Relaxed structures from a DFT study of C2H6 adsorbed on N-terminated ε-TaN(10-11)

They can include metastable forms and reference structures, such as a clean host or a free molecule. Learned potentials proposed many of the starting structures, and made any amorphous part.

A slab (C2H6N48Ta48), relaxed in rev-vdW-DF2 with the first 56 atoms held:
104
Lattice="10.7408 0 0 0 10.4199 0 0 0 27.5" pbc="T T F"
N 3.712 1.023 6
N 9.083 3.628 6
N 3.712 6.233 6
N 9.083 8.838 6
Ta 5.541 0 6.553
Ta 0.17 2.605 6.553
Ta 5.541 5.21 6.553
Ta 0.17 7.815 6.553
Ta 2.224 0 6.961
N 7.594 0.559 6.961
Ta 7.594 2.605 6.961
N 2.224 3.164 6.961
Ta 2.224 5.21 6.961
N 7.594 5.769 6.961
Ta 7.594 7.815 6.961
N 2.224 8.374 6.961
Ta 9.648 0 7.369
Ta 4.277 2.605 7.369
Ta 9.648 5.21 7.369
Ta 4.277 7.815 7.369
N 0.735 1.023 7.922
N 6.106 3.628 7.922
N 0.735 6.233 7.922
N 6.106 8.838 7.922
N 5.292 1.023 8.447
N 10.662 3.628 8.447
N 5.292 6.233 8.447
N 10.662 8.838 8.447
Ta 7.12 0 9
Ta 1.75 2.605 9
Ta 7.12 5.21 9
Ta 1.75 7.815 9
Ta 3.803 0 9.408
N 9.174 0.559 9.408
Ta 9.174 2.605 9.408
N 3.803 3.164 9.408
Ta 3.803 5.21 9.408
N 9.174 5.769 9.408
Ta 9.174 7.815 9.408
N 3.803 8.374 9.408
Ta 0.486 0 9.816
Ta 5.857 2.605 9.816
Ta 0.486 5.21 9.816
Ta 5.857 7.815 9.816
N 2.315 1.023 10.369
N 7.685 3.628 10.369
N 2.315 6.233 10.369
N 7.685 8.838 10.369
N 6.872 1.023 10.894
N 1.501 3.628 10.894
N 6.872 6.233 10.894
N 1.501 8.838 10.894
Ta 8.7 0 11.447
Ta 3.33 2.605 11.447
Ta 8.7 5.21 11.447
Ta 3.33 7.815 11.447
Ta 5.388 10.406 11.849
N 0.011 0.552 11.857
Ta 0.018 2.591 11.85
N 5.379 3.156 11.856
Ta 5.39 5.196 11.852
N 0.007 5.762 11.857
Ta 0.017 7.803 11.852
N 5.383 8.367 11.858
Ta 7.436 2.601 12.265
Ta 2.064 5.207 12.267
Ta 7.443 7.815 12.272
Ta 2.068 10.419 12.265
N 3.904 1.022 12.793
N 9.273 3.626 12.794
N 3.903 6.231 12.795
N 9.276 8.84 12.798
N 8.412 1.001 13.334
N 3.04 3.606 13.338
N 3.043 8.816 13.335
N 8.413 6.213 13.352
Ta 10.355 0.017 13.931
Ta 4.976 2.626 13.933
Ta 10.346 5.233 13.933
Ta 4.98 7.84 13.931
Ta 6.861 0.004 14.265
N 1.636 0.596 14.318
Ta 1.49 2.604 14.27
N 7.003 3.187 14.321
Ta 6.858 5.196 14.258
N 1.633 5.798 14.324
Ta 1.496 7.808 14.263
N 6.994 8.416 14.309
Ta 3.732 0.032 14.595
Ta 9.1 2.634 14.594
Ta 3.732 5.24 14.594
Ta 9.091 7.847 14.637
N 0.026 8.803 15.145
N 5.371 0.985 15.159
N -0.001 3.59 15.16
N 5.377 6.192 15.153
H 8.841 6.907 16.627
H 8.515 8.763 16.692
H 6.408 7.426 17.186
C 8.551 7.802 17.256
C 7.211 7.535 17.928
H 9.392 7.911 17.954
H 7.25 6.611 18.522
H 6.951 8.362 18.603

A slab (C2H6N48Ta48), relaxed in rev-vdW-DF2 with the first 56 atoms held:
104
Lattice="10.7408 0 0 0 10.4199 0 0 0 27.5" pbc="T T F"
N 3.712 1.023 6
N 9.083 3.628 6
N 3.712 6.233 6
N 9.083 8.838 6
Ta 5.541 0 6.553
Ta 0.17 2.605 6.553
Ta 5.541 5.21 6.553
Ta 0.17 7.815 6.553
Ta 2.224 0 6.961
N 7.594 0.559 6.961
Ta 7.594 2.605 6.961
N 2.224 3.164 6.961
Ta 2.224 5.21 6.961
N 7.594 5.769 6.961
Ta 7.594 7.815 6.961
N 2.224 8.374 6.961
Ta 9.648 0 7.369
Ta 4.277 2.605 7.369
Ta 9.648 5.21 7.369
Ta 4.277 7.815 7.369
N 0.735 1.023 7.922
N 6.106 3.628 7.922
N 0.735 6.233 7.922
N 6.106 8.838 7.922
N 5.292 1.023 8.447
N 10.662 3.628 8.447
N 5.292 6.233 8.447
N 10.662 8.838 8.447
Ta 7.12 0 9
Ta 1.75 2.605 9
Ta 7.12 5.21 9
Ta 1.75 7.815 9
Ta 3.803 0 9.408
N 9.174 0.559 9.408
Ta 9.174 2.605 9.408
N 3.803 3.164 9.408
Ta 3.803 5.21 9.408
N 9.174 5.769 9.408
Ta 9.174 7.815 9.408
N 3.803 8.374 9.408
Ta 0.486 0 9.816
Ta 5.857 2.605 9.816
Ta 0.486 5.21 9.816
Ta 5.857 7.815 9.816
N 2.315 1.023 10.369
N 7.685 3.628 10.369
N 2.315 6.233 10.369
N 7.685 8.838 10.369
N 6.872 1.023 10.894
N 1.501 3.628 10.894
N 6.872 6.233 10.894
N 1.501 8.838 10.894
Ta 8.7 0 11.447
Ta 3.33 2.605 11.447
Ta 8.7 5.21 11.447
Ta 3.33 7.815 11.447
Ta 0.017 7.803 11.848
Ta 5.389 10.406 11.85
N 0.008 0.55 11.855
Ta 0.02 2.59 11.852
N 5.377 3.159 11.856
Ta 5.386 5.199 11.853
N 0.014 5.763 11.859
N 5.381 8.366 11.857
Ta 7.436 2.603 12.268
Ta 2.073 5.21 12.269
Ta 7.437 7.813 12.266
Ta 2.066 10.415 12.265
N 3.903 1.021 12.793
N 9.275 3.627 12.795
N 3.904 6.235 12.8
N 9.273 8.837 12.794
N 8.411 1.001 13.339
N 8.415 6.21 13.336
N 3.043 8.816 13.335
N 3.04 3.603 13.352
Ta 10.347 0.022 13.933
Ta 4.978 2.628 13.932
Ta 10.354 5.237 13.933
Ta 4.982 7.832 13.932
Ta 6.86 -0.001 14.27
N 1.634 0.58 14.323
Ta 1.486 2.588 14.255
N 7.007 3.196 14.323
Ta 6.864 5.205 14.262
N 1.625 5.819 14.297
Ta 1.488 7.823 14.265
N 7.005 8.411 14.319
Ta 3.732 0.031 14.591
Ta 9.107 2.635 14.592
Ta 3.726 5.235 14.635
Ta 9.101 7.846 14.595
N 5.389 6.198 15.146
N 5.37 0.988 15.16
N 0.01 3.591 15.155
N 10.739 8.801 15.159
H 2.338 5.068 16.52
H 4.112 4.55 16.776
C 3.129 4.786 17.254
H 2.578 2.686 17.357
H 3.293 5.666 17.89
C 2.671 3.554 18.029
H 1.691 3.724 18.496
H 3.394 3.296 18.816

A slab (C2H6N48Ta48), relaxed in rev-vdW-DF2 with the first 56 atoms held:
104
Lattice="10.7408 0 0 0 10.4199 0 0 0 27.5" pbc="T T F"
N 3.712 1.023 6
N 9.083 3.628 6
N 3.712 6.233 6
N 9.083 8.838 6
Ta 5.541 0 6.553
Ta 0.17 2.605 6.553
Ta 5.541 5.21 6.553
Ta 0.17 7.815 6.553
Ta 2.224 0 6.961
N 7.594 0.559 6.961
Ta 7.594 2.605 6.961
N 2.224 3.164 6.961
Ta 2.224 5.21 6.961
N 7.594 5.769 6.961
Ta 7.594 7.815 6.961
N 2.224 8.374 6.961
Ta 9.648 0 7.369
Ta 4.277 2.605 7.369
Ta 9.648 5.21 7.369
Ta 4.277 7.815 7.369
N 0.735 1.023 7.922
N 6.106 3.628 7.922
N 0.735 6.233 7.922
N 6.106 8.838 7.922
N 5.292 1.023 8.447
N 10.662 3.628 8.447
N 5.292 6.233 8.447
N 10.662 8.838 8.447
Ta 7.12 0 9
Ta 1.75 2.605 9
Ta 7.12 5.21 9
Ta 1.75 7.815 9
Ta 3.803 0 9.408
N 9.174 0.559 9.408
Ta 9.174 2.605 9.408
N 3.803 3.164 9.408
Ta 3.803 5.21 9.408
N 9.174 5.769 9.408
Ta 9.174 7.815 9.408
N 3.803 8.374 9.408
Ta 0.486 0 9.816
Ta 5.857 2.605 9.816
Ta 0.486 5.21 9.816
Ta 5.857 7.815 9.816
N 2.315 1.023 10.369
N 7.685 3.628 10.369
N 2.315 6.233 10.369
N 7.685 8.838 10.369
N 6.872 1.023 10.894
N 1.501 3.628 10.894
N 6.872 6.233 10.894
N 1.501 8.838 10.894
Ta 8.7 0 11.447
Ta 3.33 2.605 11.447
Ta 8.7 5.21 11.447
Ta 3.33 7.815 11.447
Ta 0.017 2.592 11.849
N 0.013 0.552 11.859
N 5.382 3.157 11.857
Ta 5.389 5.196 11.85
N 0.009 5.76 11.855
Ta 0.02 7.8 11.852
N 5.377 8.367 11.857
Ta 5.387 10.408 11.852
Ta 2.073 0.001 12.271
Ta 7.438 2.603 12.265
Ta 2.065 5.205 12.265
Ta 7.435 7.812 12.268
N 3.906 1.026 12.796
N 9.273 3.627 12.793
N 3.902 6.231 12.794
N 9.274 8.836 12.796
N 8.414 1 13.336
N 3.042 3.606 13.334
N 8.411 6.211 13.338
N 3.041 8.817 13.353
Ta 10.353 0.026 13.934
Ta 4.984 2.622 13.932
Ta 10.346 5.231 13.933
Ta 4.976 7.838 13.933
N 1.624 0.604 14.305
Ta 1.488 2.611 14.264
N 7.005 3.2 14.318
Ta 6.86 5.209 14.27
N 1.632 5.79 14.322
Ta 1.485 7.799 14.257
N 7.005 8.404 14.324
Ta 6.864 10.414 14.263
Ta 3.722 0.03 14.632
Ta 9.102 2.636 14.594
Ta 3.73 5.24 14.593
Ta 9.104 7.845 14.593
N 5.393 0.988 15.148
N -0.001 3.591 15.159
N 5.37 6.195 15.16
N 0.009 8.797 15.155
H 3.522 9.461 16.582
H 3.005 0.853 16.686
C 3.17 10.317 17.234
H 2.176 10 17.582
H 5.149 0.444 17.93
C 4.19 0.105 18.345
H 4.362 9.592 18.899
H 3.836 0.864 19.057

A slab (C2H6N48Ta48), relaxed in rev-vdW-DF2 with the first 56 atoms held:
104
Lattice="10.7408 0 0 0 10.4199 0 0 0 27.5" pbc="T T F"
N 3.712 1.023 6
N 9.083 3.628 6
N 3.712 6.233 6
N 9.083 8.838 6
Ta 5.541 0 6.553
Ta 0.17 2.605 6.553
Ta 5.541 5.21 6.553
Ta 0.17 7.815 6.553
Ta 2.224 0 6.961
N 7.594 0.559 6.961
Ta 7.594 2.605 6.961
N 2.224 3.164 6.961
Ta 2.224 5.21 6.961
N 7.594 5.769 6.961
Ta 7.594 7.815 6.961
N 2.224 8.374 6.961
Ta 9.648 0 7.369
Ta 4.277 2.605 7.369
Ta 9.648 5.21 7.369
Ta 4.277 7.815 7.369
N 0.735 1.023 7.922
N 6.106 3.628 7.922
N 0.735 6.233 7.922
N 6.106 8.838 7.922
N 5.292 1.023 8.447
N 10.662 3.628 8.447
N 5.292 6.233 8.447
N 10.662 8.838 8.447
Ta 7.12 0 9
Ta 1.75 2.605 9
Ta 7.12 5.21 9
Ta 1.75 7.815 9
Ta 3.803 0 9.408
N 9.174 0.559 9.408
Ta 9.174 2.605 9.408
N 3.803 3.164 9.408
Ta 3.803 5.21 9.408
N 9.174 5.769 9.408
Ta 9.174 7.815 9.408
N 3.803 8.374 9.408
Ta 0.486 0 9.816
Ta 5.857 2.605 9.816
Ta 0.486 5.21 9.816
Ta 5.857 7.815 9.816
N 2.315 1.023 10.369
N 7.685 3.628 10.369
N 2.315 6.233 10.369
N 7.685 8.838 10.369
N 6.872 1.023 10.894
N 1.501 3.628 10.894
N 6.872 6.233 10.894
N 1.501 8.838 10.894
Ta 8.7 0 11.447
Ta 3.33 2.605 11.447
Ta 8.7 5.21 11.447
Ta 3.33 7.815 11.447
Ta 5.388 10.407 11.849
N 0.011 0.552 11.857
Ta 0.019 2.591 11.85
N 5.379 3.155 11.855
Ta 5.391 5.195 11.852
N 0.006 5.762 11.857
Ta 0.016 7.803 11.852
N 5.383 8.367 11.859
Ta 7.436 2.6 12.265
Ta 2.064 5.207 12.268
Ta 7.443 7.816 12.271
Ta 2.067 10.418 12.265
N 3.903 1.022 12.793
N 9.273 3.626 12.794
N 3.904 6.231 12.796
N 9.276 8.841 12.796
N 8.412 1.001 13.334
N 3.04 3.606 13.338
N 3.043 8.815 13.336
N 8.411 6.211 13.353
Ta 10.354 0.017 13.932
Ta 4.975 2.626 13.933
Ta 10.347 5.233 13.933
Ta 4.983 7.841 13.934
Ta 6.859 0.005 14.264
N 1.635 0.595 14.318
Ta 1.489 2.604 14.27
N 7.003 3.185 14.322
Ta 6.855 5.194 14.257
N 1.634 5.799 14.324
Ta 1.494 7.809 14.263
N 6.995 8.418 14.305
Ta 3.731 0.032 14.594
Ta 9.1 2.635 14.593
Ta 3.733 5.24 14.593
Ta 9.093 7.844 14.632
N 0.023 8.803 15.148
N 5.37 0.986 15.159
N 0 3.591 15.16
N 5.379 6.191 15.155
H 8.911 6.847 16.579
H 8.361 8.649 16.693
C 8.553 7.696 17.237
H 7.571 7.359 17.598
H 10.528 8.287 17.907
C 9.584 7.922 18.334
H 9.787 6.989 18.879
H 9.222 8.667 19.056

A slab (C2H6N48Ta48), relaxed in rev-vdW-DF2 with the first 56 atoms held:
104
Lattice="10.7408 0 0 0 10.4199 0 0 0 27.5" pbc="T T F"
N 3.712 1.023 6
N 9.083 3.628 6
N 3.712 6.233 6
N 9.083 8.838 6
Ta 5.541 0 6.553
Ta 0.17 2.605 6.553
Ta 5.541 5.21 6.553
Ta 0.17 7.815 6.553
Ta 2.224 0 6.961
N 7.594 0.559 6.961
Ta 7.594 2.605 6.961
N 2.224 3.164 6.961
Ta 2.224 5.21 6.961
N 7.594 5.769 6.961
Ta 7.594 7.815 6.961
N 2.224 8.374 6.961
Ta 9.648 0 7.369
Ta 4.277 2.605 7.369
Ta 9.648 5.21 7.369
Ta 4.277 7.815 7.369
N 0.735 1.023 7.922
N 6.106 3.628 7.922
N 0.735 6.233 7.922
N 6.106 8.838 7.922
N 5.292 1.023 8.447
N 10.662 3.628 8.447
N 5.292 6.233 8.447
N 10.662 8.838 8.447
Ta 7.12 0 9
Ta 1.75 2.605 9
Ta 7.12 5.21 9
Ta 1.75 7.815 9
Ta 3.803 0 9.408
N 9.174 0.559 9.408
Ta 9.174 2.605 9.408
N 3.803 3.164 9.408
Ta 3.803 5.21 9.408
N 9.174 5.769 9.408
Ta 9.174 7.815 9.408
N 3.803 8.374 9.408
Ta 0.486 0 9.816
Ta 5.857 2.605 9.816
Ta 0.486 5.21 9.816
Ta 5.857 7.815 9.816
N 2.315 1.023 10.369
N 7.685 3.628 10.369
N 2.315 6.233 10.369
N 7.685 8.838 10.369
N 6.872 1.023 10.894
N 1.501 3.628 10.894
N 6.872 6.233 10.894
N 1.501 8.838 10.894
Ta 8.7 0 11.447
Ta 3.33 2.605 11.447
Ta 8.7 5.21 11.447
Ta 3.33 7.815 11.447
Ta 5.388 5.197 11.849
N 0.006 0.552 11.857
Ta 0.017 2.593 11.852
N 5.383 3.157 11.859
N 0.011 5.762 11.857
Ta 0.018 7.801 11.85
N 5.379 8.365 11.855
Ta 5.391 10.405 11.852
Ta 7.443 2.606 12.271
Ta 2.067 5.208 12.265
Ta 7.436 7.81 12.265
Ta 2.064 10.417 12.268
N 3.904 1.021 12.796
N 9.277 3.631 12.796
N 3.903 6.232 12.793
N 9.273 8.836 12.794
N 3.043 3.605 13.336
N 8.412 6.211 13.334
N 3.04 8.816 13.338
N 8.411 1.002 13.353
Ta 10.347 0.023 13.933
Ta 4.983 2.631 13.934
Ta 10.354 5.227 13.932
Ta 4.975 7.836 13.933
N 1.634 0.589 14.324
Ta 1.494 2.599 14.263
N 6.995 3.208 14.305
Ta 6.859 5.216 14.264
N 1.635 5.805 14.318
Ta 1.49 7.814 14.27
N 7.003 8.396 14.322
Ta 6.856 10.404 14.257
Ta 3.733 0.03 14.594
Ta 9.093 2.635 14.632
Ta 3.731 5.242 14.594
Ta 9.1 7.845 14.593
N 0.023 3.594 15.148
N 5.379 0.982 15.155
N 5.37 6.196 15.159
N 0 8.8 15.16
H 8.904 1.648 16.587
H 8.367 3.455 16.683
C 8.552 2.506 17.238
H 7.567 2.18 17.6
H 10.53 3.088 17.903
C 9.583 2.737 18.334
H 9.777 1.809 18.891
H 9.226 3.494 19.045
